Relaxed structures: Pm-3m BaZrO3(100) on Fm-3m CrN(100)

2 cells of BaZrO3(100) on 2 of CrN(100), with [01-1] along [01-1]; the film is strained by +0.7% and −2.8% in the plane and +0.8% along its normal. The learned potential PET-MAD placed the film on the substrate, for up to three pairs of terminations. DFT then relaxed up to 6 Å on each side of the interface, with the rest of the substrate held and the rest of the film rigid, and the same atoms of each slab alone.

The strained slab of Pm-3m BaZrO3(100) alone (10 Ba, 30 O and 10 Zr atoms), relaxed in r2SCAN+rVV10:
50
Lattice="0 5.7655 0 -5.9706 0 0 0 0 32" pbc="T T F"
O -2.987 2.881 6.549
O -0.005 2.863 6.544
O -5.953 5.745 6.545
O -2.971 0 6.558
Zr -4.475 1.435 6.583
Zr -1.486 4.316 6.583
Ba -1.486 1.435 8.512
Ba -4.47 4.32 8.509
O -4.481 1.436 8.581
O -1.479 4.312 8.582
O -0.078 0.073 10.705
Zr -4.479 1.433 10.712
O -2.899 2.79 10.7
O -5.889 2.955 10.712
Zr -1.493 4.315 10.713
O -3.067 5.673 10.699
O -4.476 1.435 12.802
Ba -1.49 1.435 12.802
Ba -4.476 4.318 12.802
O -1.49 4.318 12.802
Zr -4.476 1.435 14.915
O -5.968 2.876 14.915
O -2.983 2.876 14.915
Zr -1.49 4.318 14.915
O -5.968 5.759 14.915
O -2.983 5.759 14.915
O -4.476 1.435 17.029
Ba -1.49 1.435 17.029
Ba -4.476 4.318 17.029
O -1.49 4.318 17.029
Zr -4.476 1.435 19.142
O -5.968 2.876 19.142
O -2.983 2.876 19.142
Zr -1.49 4.318 19.142
O -5.968 5.759 19.142
O -2.983 5.759 19.142
O -4.474 1.434 21.242
Ba -1.488 1.436 21.224
Ba -4.474 4.319 21.224
O -1.489 4.317 21.242
Zr -4.474 1.434 23.402
O -2.984 2.874 23.38
O -0.002 2.871 23.378
Zr -1.489 4.317 23.402
O -5.969 5.756 23.38
O -2.987 5.754 23.378
Ba -1.482 1.439 25.326
Ba -4.467 4.322 25.326
O -4.48 1.428 25.456
O -1.495 4.311 25.456
